Relaxed structures: Fm-3m Al(110) on R-3c AlF3(10-14)

3 cells of Al(110) on 1 of AlF3(10-14), with [1-1-2] along [1-210]; the film is strained by +0.5% and −1.6% in the plane and +0.8% along its normal. The learned potential PET-MAD placed the film on the substrate, for up to three pairs of terminations. DFT then relaxed up to 6 Å on each side of the interface, with the rest of the substrate held and the rest of the film rigid, and the same atoms of each slab alone.

The strained slab of Fm-3m Al(110) alone (Al27), relaxed in r2SCAN+rVV10:
27
Lattice="4.7951 0 0 0 6.9255 0 0 0 25.6" pbc="T T F"
Al 0.3 0.699 7.181
Al 1.898 3.007 7.181
Al 3.497 5.316 7.181
Al 2.698 0.699 8.549
Al 4.296 3.007 8.549
Al 1.099 5.316 8.549
Al 0.299 0.698 9.963
Al 1.898 3.007 9.963
Al 3.496 5.315 9.963
Al 2.697 0.699 11.351
Al 4.296 3.008 11.351
Al 1.099 5.316 11.351
Al 0.3 0.7 12.792
Al 1.898 3.009 12.792
Al 3.497 5.317 12.792
Al 2.697 0.7 14.236
Al 4.296 3.008 14.236
Al 1.099 5.317 14.236
Al 0.301 0.699 15.618
Al 1.899 3.007 15.618
Al 3.498 5.316 15.618
Al 2.696 0.693 17.09
Al 4.294 3.001 17.09
Al 1.097 5.31 17.09
Al 0.297 0.693 18.425
Al 1.895 3.002 18.425
Al 3.494 5.31 18.425

The interface (Al43F48), relaxed in r2SCAN+rVV10:
91
Lattice="4.7951 0 0 0 6.9255 0 0 0 48" pbc="T T F"
F 2.07 1.108 7.409
F 3.202 4.782 7.646
Al 2.38 1 9.02
F 2.834 2.754 9.139
Al 2.411 4.502 9.076
F 1.82 6.205 9.16
F 3.875 0.606 9.915
F 0.88 4.073 9.913
F 1.381 1.327 10.467
F 3.361 4.785 10.546
Al 4.777 0.862 11.479
F 4.283 2.594 11.498
Al 0.012 4.321 11.49
F 0.49 6.06 11.511
F 3.314 0.455 12.447
F 1.481 3.909 12.448
F 0.957 1.135 12.977
F 3.853 4.587 13.003
Al 2.398 0.713 13.983
F 2.882 2.445 13.983
Al 2.398 4.176 13.983
F 1.913 5.907 13.983
F 3.839 0.306 14.978
F 0.957 3.769 14.978
F 1.441 0.977 15.482
F 3.354 4.44 15.482
Al 0 0.571 16.477
F 4.311 2.302 16.477
Al 0 4.033 16.477
F 0.484 5.765 16.477
F 3.354 0.164 17.472
F 1.441 3.627 17.472
F 0.957 0.835 17.976
F 3.839 4.298 17.976
Al 2.398 0.428 18.971
F 2.882 2.159 18.971
Al 2.398 3.891 18.971
F 1.913 5.622 18.971
F 3.839 0.021 19.967
F 0.957 3.484 19.967
F 1.441 0.692 20.471
F 3.354 4.155 20.471
Al 0 0.285 21.466
F 4.311 2.017 21.466
Al 0 3.748 21.466
F 0.484 5.479 21.466
F 1.463 3.35 22.442
F 3.459 6.821 22.62
F 1.055 0.59 22.87
F 3.861 4.018 22.986
Al 2.399 3.631 23.945
F 1.915 5.354 23.949
Al 2.344 0.187 24.047
F 2.902 1.912 24.02
F 0.93 3.183 24.896
F 1.087 0.527 25.264
F 3.501 6.758 25.366
F 3.287 3.917 25.516
Al 0.015 3.56 26.336
F 0.49 5.272 26.264
Al 0.005 0.086 26.674
F 4.235 1.893 26.666
F 1.495 0.582 27.616
F 1.246 3.343 27.556
Al 3.975 5.743 29.178
Al 2.225 0.953 29.282
Al 0.793 3.398 29.39
Al 3.153 3.35 30.587
Al 1.552 5.665 30.642
Al 4.707 1.08 30.673
Al 3.932 5.672 32.037
Al 2.318 1.061 32.083
Al 0.731 3.377 32.105
Al 4.72 1.049 33.459
Al 3.113 3.386 33.457
Al 1.527 5.683 33.452
Al 2.317 1.067 34.867
Al 0.719 3.375 34.867
Al 3.915 5.684 34.867
Al 4.715 1.067 36.31
Al 3.116 3.375 36.31
Al 1.518 5.684 36.31
Al 2.318 1.068 37.692
Al 0.72 3.377 37.692
Al 3.917 5.685 37.692
Al 4.713 1.074 39.165
Al 3.114 3.382 39.165
Al 1.516 5.691 39.165
Al 2.314 1.073 40.499
Al 0.716 3.382 40.499
Al 3.913 5.691 40.499

The interface (Al43F48), relaxed in r2SCAN+rVV10:
91
Lattice="4.7951 0 0 0 6.9255 0 0 0 48" pbc="T T F"
F 1.793 1.226 7.514
F 2.833 4.646 7.45
Al 2.382 1.037 9.036
Al 2.395 4.486 9.022
F 2.906 2.761 9.155
F 1.914 6.227 9.157
F 3.902 0.613 9.886
F 0.894 4.066 9.885
F 1.41 1.341 10.494
F 3.388 4.793 10.469
Al 0.008 4.33 11.449
Al 4.784 0.867 11.456
F 4.294 2.601 11.486
F 0.505 6.068 11.472
F 3.328 0.432 12.419
F 1.461 3.917 12.427
F 0.937 1.127 12.969
F 3.844 4.591 12.957
Al 2.398 0.713 13.947
F 2.882 2.445 13.947
Al 2.398 4.176 13.947
F 1.913 5.907 13.947
F 3.839 0.306 14.942
F 0.957 3.769 14.942
F 1.441 0.977 15.446
F 3.354 4.44 15.446
Al 0 0.571 16.441
F 4.311 2.302 16.441
Al 0 4.033 16.441
F 0.484 5.765 16.441
F 3.354 0.164 17.436
F 1.441 3.627 17.436
F 0.957 0.835 17.94
F 3.839 4.298 17.94
Al 2.398 0.428 18.936
F 2.882 2.159 18.936
Al 2.398 3.891 18.936
F 1.913 5.622 18.936
F 3.839 0.021 19.931
F 0.957 3.484 19.931
F 1.441 0.692 20.435
F 3.354 4.155 20.435
Al 0 0.285 21.43
F 4.311 2.017 21.43
Al 0 3.748 21.43
F 0.484 5.479 21.43
F 3.332 6.813 22.406
F 1.336 3.358 22.584
F 3.739 4.053 22.833
F 0.935 0.555 22.95
Al 2.396 0.167 23.909
F 2.88 1.891 23.913
Al 2.45 3.65 24.011
F 1.893 5.374 23.984
F 3.865 6.646 24.86
F 3.708 3.989 25.228
F 1.294 3.295 25.33
F 1.508 0.453 25.48
F 4.305 1.809 26.229
Al 4.78 0.096 26.3
Al 4.79 3.548 26.637
F 0.56 5.354 26.631
F 3.548 6.803 27.52
F 3.3 4.042 27.579
Al 0.819 2.275 29.141
Al 2.569 4.412 29.245
Al 4.001 6.857 29.353
Al 3.242 2.198 30.605
Al 0.086 4.538 30.636
Al 1.641 6.808 30.551
Al 0.861 2.205 32
Al 2.475 4.519 32.046
Al 4.062 6.835 32.068
Al 3.266 2.216 33.415
Al 0.073 4.507 33.422
Al 1.68 6.844 33.42
Al 0.877 2.216 34.83
Al 2.475 4.524 34.83
Al 4.074 6.833 34.83
Al 3.275 2.216 36.273
Al 0.078 4.524 36.273
Al 1.676 6.833 36.273
Al 0.878 2.214 37.655
Al 2.477 4.523 37.655
Al 4.075 6.831 37.655
Al 3.273 2.208 39.128
Al 0.076 4.517 39.128
Al 1.674 6.825 39.128
Al 0.874 2.209 40.463
Al 2.473 4.517 40.463
Al 4.071 6.826 40.463
